Relaxed crystal structures

Ba4Au2Br (R-3m), relaxed in r2SCAN+rVV10:
{"group": "R-3m", "cell": {"a": 4.661, "c": 47.233}, "sites": [["Ba", "6c", 0, 0, 0.1244], ["Ba", "6c", 0, 0, 0.2854], ["Au", "6c", 0, 0, 0.4192], ["Br", "3a", 0, 0, 0]]}

Ba4As2Br (R-3m), relaxed in r2SCAN+rVV10:
{"group": "R-3m", "cell": {"a": 4.742, "c": 47.957}, "sites": [["Ba", "6c", 0, 0, 0.1174], ["Ba", "6c", 0, 0, 0.288], ["As", "6c", 0, 0, 0.4146], ["Br", "3a", 0, 0, 0]]}

Li5Ge2 (R-3m), relaxed in r2SCAN+rVV10:
{"group": "R-3m", "cell": {"a": 4.422, "c": 18.138}, "sites": [["Li", "3a", 0, 0, 0], ["Li", "6c", 0, 0, 0.1461], ["Li", "6c", 0, 0, 0.2888], ["Ge", "6c", 0, 0, 0.4306]]}

Li5Si2 (R-3m), relaxed in r2SCAN+rVV10:
{"group": "R-3m", "cell": {"a": 4.384, "c": 17.87}, "sites": [["Li", "3a", 0, 0, 0], ["Li", "6c", 0, 0, 0.1474], ["Li", "6c", 0, 0, 0.29], ["Si", "6c", 0, 0, 0.4332]]}

Li4MgSi2 (R-3m), relaxed in r2SCAN+rVV10:
{"group": "R-3m", "cell": {"a": 4.403, "c": 18.254}, "sites": [["Mg", "3a", 0, 0, 0], ["Li", "6c", 0, 0, 0.1474], ["Li", "6c", 0, 0, 0.284], ["Si", "6c", 0, 0, 0.4294]]}

La2Al2Si2As (R-3m), relaxed in r2SCAN+rVV10:
{"group": "R-3m", "cell": {"a": 4.255, "c": 31.905}, "sites": [["As", "3a", 0, 0, 0], ["La", "6c", 0, 0, 0.3889], ["Si", "6c", 0, 0, 0.2165], ["Al", "6c", 0, 0, 0.1372]]}

Y2Al2Si2As (R-3m), relaxed in r2SCAN+rVV10:
{"group": "R-3m", "cell": {"a": 4.144, "c": 29.934}, "sites": [["As", "3a", 0, 0, 0], ["Y", "6c", 0, 0, 0.3871], ["Si", "6c", 0, 0, 0.2202], ["Al", "6c", 0, 0, 0.1359]]}

Y2Mg2Si2Te (R-3m), relaxed in r2SCAN+rVV10:
{"group": "R-3m", "cell": {"a": 4.325, "c": 31.997}, "sites": [["Te", "3a", 0, 0, 0], ["Y", "6c", 0, 0, 0.3955], ["Si", "6c", 0, 0, 0.2249], ["Mg", "6c", 0, 0, 0.1378]]}

Lu2Mg2Si2Te (R-3m), relaxed in r2SCAN+rVV10:
{"group": "R-3m", "cell": {"a": 4.262, "c": 31.488}, "sites": [["Te", "3a", 0, 0, 0], ["Lu", "6c", 0, 0, 0.3953], ["Si", "6c", 0, 0, 0.2264], ["Mg", "6c", 0, 0, 0.1375]]}

Y2Mg2Si2Te (P63/mmc), relaxed in r2SCAN+rVV10:
{"group": "P6_3/mmc", "cell": {"a": 4.323, "c": 21.425}, "sites": [["Te", "2d", "1/3", "2/3", 0.75], ["Y", "4e", 0, 0, 0.1555], ["Si", "4f", "1/3", "2/3", 0.087], ["Mg", "4f", "1/3", "2/3", 0.9569]]}

Y2Mg2Si2Te (R3m), relaxed in r2SCAN+rVV10:
{"group": "R3m", "cell": {"a": 4.412, "c": 32.373}, "sites": [["Te", "3a", 0, 0, 0], ["Y", "3a", 0, 0, 0.3851], ["Si", "3a", 0, 0, 0.7735], ["Mg", "3a", 0, 0, 0.1225], ["Y", "3a", 0, 0, 0.5106], ["Si", "3a", 0, 0, 0.2154], ["Mg", "3a", 0, 0, 0.9136]]}
